Relaxed crystal structures

Ca4SbAsO (I4mm), relaxed in r2SCAN:
{"group": "I4mm", "cell": {"a": 4.594, "c": 16.125}, "sites": [["Ca", "2a", 0, 0, 0], ["Ca", "2a", 0, 0, 0.3459], ["Ca", "4b", 0, 0.5, 0.1582], ["Sb", "2a", 0, 0, 0.8027], ["As", "2a", 0, 0, 0.5286], ["O", "2a", 0, 0, 0.1461]]}

Sr4Sb2O (I4mm), relaxed in r2SCANh:
{"group": "I4mm", "cell": {"a": 4.97, "c": 17.336}, "sites": [["Sr", "2a", 0, 0, 0], ["Sr", "2a", 0, 0, 0.3375], ["Sr", "4b", 0, 0.5, 0.1652], ["Sb", "2a", 0, 0, 0.8036], ["Sb", "2a", 0, 0, 0.5282], ["O", "2a", 0, 0, 0.1586]]}

SrCa3Sb2O (Imm2), relaxed in r2SCAN:
{"group": "Imm2", "cell": {"a": 4.728, "b": 4.827, "c": 16.721}, "sites": [["Ca", "2a", 0, 0, 0], ["Ca", "2a", 0, 0, 0.3385], ["Sr", "2b", 0, 0.5, 0.1628], ["Ca", "2b", 0, 0.5, 0.6583], ["Sb", "2a", 0, 0, 0.8037], ["Sb", "2a", 0, 0, 0.5222], ["O", "2a", 0, 0, 0.1459]]}

BaSr3Sb2O (I4mm), relaxed in r2SCAN:
{"group": "I4mm", "cell": {"a": 5.023, "c": 17.825}, "sites": [["Sr", "2a", 0, 0, 0], ["Ba", "2a", 0, 0, 0.3365], ["Sr", "4b", 0, 0.5, 0.1589], ["Sb", "2a", 0, 0, 0.7955], ["Sb", "2a", 0, 0, 0.5274], ["O", "2a", 0, 0, 0.1442]]}

Ca4BiSbO (I4mm), relaxed in r2SCAN:
{"group": "I4mm", "cell": {"a": 4.702, "c": 16.522}, "sites": [["Ca", "2a", 0, 0, 0], ["Ca", "2a", 0, 0, 0.3316], ["Ca", "4b", 0, 0.5, 0.1584], ["Bi", "2a", 0, 0, 0.8006], ["Sb", "2a", 0, 0, 0.522], ["O", "2a", 0, 0, 0.1504]]}

Ba2Sr2Sb2O (I4/mmm), relaxed in r2SCAN:
{"group": "I4/mmm", "cell": {"a": 5.082, "c": 18.011}, "sites": [["Ba", "4e", 0, 0, 0.1673], ["Sr", "4c", 0, 0.5, 0], ["Sb", "4e", 0, 0, 0.3677], ["O", "2a", 0, 0, 0]]}

Na2La2Sb2O (I4/mmm), relaxed in r2SCAN:
{"group": "I4/mmm", "cell": {"a": 4.98, "c": 16.909}, "sites": [["Na", "4e", 0, 0, 0.184], ["La", "4c", 0, 0.5, 0], ["Sb", "4e", 0, 0, 0.3701], ["O", "2a", 0, 0, 0]]}

Sr3CaSb2O (Immm), relaxed in r2SCAN:
{"group": "Immm", "cell": {"a": 4.831, "b": 4.936, "c": 17.154}, "sites": [["Sr", "2a", 0, 0, 0], ["Sr", "4j", 0.5, 0, 0.3333], ["Ca", "2c", 0.5, 0.5, 0], ["Sb", "4j", 0.5, 0, 0.1362], ["O", "2d", 0.5, 0, 0.5]]}

Sr4BiSbO (I4mm), relaxed in r2SCAN:
{"group": "I4mm", "cell": {"a": 4.988, "c": 17.635}, "sites": [["Sr", "2a", 0, 0, 0], ["Sr", "2a", 0, 0, 0.3397], ["Sr", "4b", 0, 0.5, 0.1605], ["Bi", "2a", 0, 0, 0.8015], ["Sb", "2a", 0, 0, 0.526], ["O", "2a", 0, 0, 0.1476]]}
